Relaxed structures from a DFT study of an O vacancy holding one H in amorphous In2O3

They can include metastable forms and reference structures, such as a clean host or a free molecule. Learned potentials proposed many of the starting structures, and made any amorphous part.

A periodic cell (HIn72O107, charge +1), relaxed in HSE06:
180
Lattice="13.5936 0 0 0 13.5936 0 0 0 13.5936" pbc="T T T"
O 3.672 2.803 0.226
In 10.649 8.973 0.173
O 3.441 11.543 0.235
O 0.092 12.411 0.314
In 11.621 12.995 0.368
O 1.048 6.77 0.496
In 7.088 10.203 0.496
O 8.218 11.855 0.472
O 12.669 4.652 0.71
In 5.768 7.247 0.697
In 7.953 4.739 0.924
O 9.624 0.358 0.959
O 12.049 1.48 0.964
In 4.712 4.374 1.139
O 3.993 8.356 1.122
O 5.586 0.565 1.214
O 11.789 7.193 1.247
In 1.075 4.743 1.467
O 13.511 9.679 1.517
O 2.524 0.213 1.595
In 0.439 0.919 1.635
In 2.337 9.89 1.592
In 10.865 5.335 1.663
O 3.043 5.352 1.839
O 6.994 8.552 1.785
O 1.297 2.804 1.87
In 4.341 12.484 1.879
In 10.137 2.067 2.033
O 8.196 2.905 2.045
O 6.191 5.615 2.045
O 9.071 6.24 2.129
O 10.276 9.513 2.122
O 5.92 10.981 2.2
In 13.583 7.678 2.322
In 9.121 12.257 2.255
In 3.186 2.021 2.385
O 11.232 12.207 2.416
In 6.636 1.679 2.663
O 4.992 2.967 2.888
O 10.982 3.752 2.949
In 8.891 8.148 2.912
In 12.096 10.262 2.957
O 3.085 11.095 3.01
O 0.617 5.873 3.25
O 1.873 8.405 3.217
O 7.883 0.108 3.367
In 2.923 6.603 3.43
O 13.47 0.699 3.545
In 5.711 9.156 3.459
O 8.391 10.977 3.753
O 4.818 13.198 3.828
O 4.707 7.388 4.049
In 6.576 12.094 4.016
O 10.479 1.307 4.117
In 6.356 6.025 4.077
O 12.814 8.483 4.114
In 11.888 13.177 4.232
O 7.322 7.934 4.332
O 2.584 2.237 4.352
O 12.908 11.305 4.54
In 11.368 3.102 4.838
O 9.959 8.571 4.771
In 3.554 11.821 4.903
O 2.761 5.114 4.97
O 5.437 10.522 4.997
O 8.097 5.452 5.081
In 0.869 1.462 5.231
In 0.674 5.157 5.24
In 1.128 8.887 5.176
In 8.847 0.465 5.288
O 13.355 3.319 5.265
In 3.955 3.247 5.447
O 7.368 2.02 5.54
In 9.445 10.505 5.507
O 10.289 12.44 5.55
O 5.444 4.788 5.601
O 2.02 13.158 5.592
In 11.686 7.981 5.883
In 8.534 7.342 6.05
O 2.13 10.503 6.001
O 7.172 12.693 6.025
O 12.799 0.147 6.085
In 7.36 3.982 6.239
In 0.454 11.9 6.182
O 1.962 7.26 6.296
O 4.538 1.524 6.426
O 13.01 6.213 6.493
O 10.499 3.711 6.564
In 3.661 5.99 6.716
O 7.96 9.505 6.728
O 13.26 9.067 6.77
O 10.348 6.826 6.918
In 6.31 0.793 6.959
In 6.277 10.902 6.976
O 4.401 12.091 6.966
O 10.592 9.991 7.249
In 3.057 0.294 7.315
O 9.339 0.671 7.332
O 1.475 1.687 7.261
O 3.484 4.056 7.426
In 11.316 13.261 7.475
In 11.533 5.173 7.758
O 7.55 6.683 7.782
In 3.254 10.539 7.941
In 0.603 7.539 7.997
O 13.069 11.854 8.048
In 9.76 2.577 8.215
O 7.725 3.552 8.21
O 5.162 9.569 8.154
O 11.656 1.555 8.473
O 4.394 6.77 8.454
In 8.965 9.807 8.594
In 12.216 10.052 8.575
In 0.134 2.107 8.695
O 13.156 4.071 8.741
O 2.098 9.073 8.72
O 7.547 11.42 8.689
O 2.301 12.327 8.711
In 6.153 7.827 8.774
O 6.79 0.74 8.937
H 11.858 6.517 8.946
O 3.907 1.048 9.076
In 3.769 3.092 9.172
In 8.552 13.221 9.211
O 10.153 4.405 9.268
In 8.26 5.4 9.291
O 10.57 12.515 9.312
O 1.496 6.309 9.522
O 13.042 8.453 9.479
In 3.047 7.618 9.761
In 0.559 12.325 9.934
O 7.538 9.003 9.988
O 10.491 9.591 10.025
O 9.246 1.5 10.065
O 13.465 0.659 10.212
O 1.96 3.116 10.216
In 7.21 2.327 10.277
In 0.474 4.766 10.441
O 6.644 6.485 10.396
In 3.64 13.126 10.373
In 11.345 1.024 10.534
In 11.455 7.583 10.472
O 5.279 3.355 10.627
O 4.711 11.399 10.557
In 6.709 10.854 10.679
O 9.602 6.598 10.838
O 12.854 11.084 10.946
O 8.028 4.131 11.049
O 8.427 12.028 11.15
In 10.692 11.377 11.185
O 12.259 5.677 11.337
O 2.096 12.015 11.413
In 10.213 4.476 11.468
O 11.555 2.831 11.578
In 8.011 7.68 11.647
O 3.626 8.284 11.555
In 6.085 4.984 11.791
O 7.023 1.053 12.013
O 3.592 0.768 12.098
O 10.688 13.359 12.085
In 2.307 2.58 12.231
In 3.733 10.33 12.151
O 12.146 8.376 12.395
O 5.921 9.897 12.44
O 0.925 4.199 12.476
In 8.547 13.456 12.745
In 13.439 10.361 12.91
O 8.733 9.021 13.03
O 0.827 1.363 13.058
In 5.346 1.663 13.057
In 12.855 2.88 13.138
O 4.485 5.929 13.083
O 7.24 6.346 13.109
In 12.844 6.477 13.104
O 1.803 9.489 13.169
O 11.312 10.924 13.215
In 2.035 13.091 13.195
In 2.865 7.353 13.265
O 6.297 3.655 13.496
O 9.847 4.486 13.577
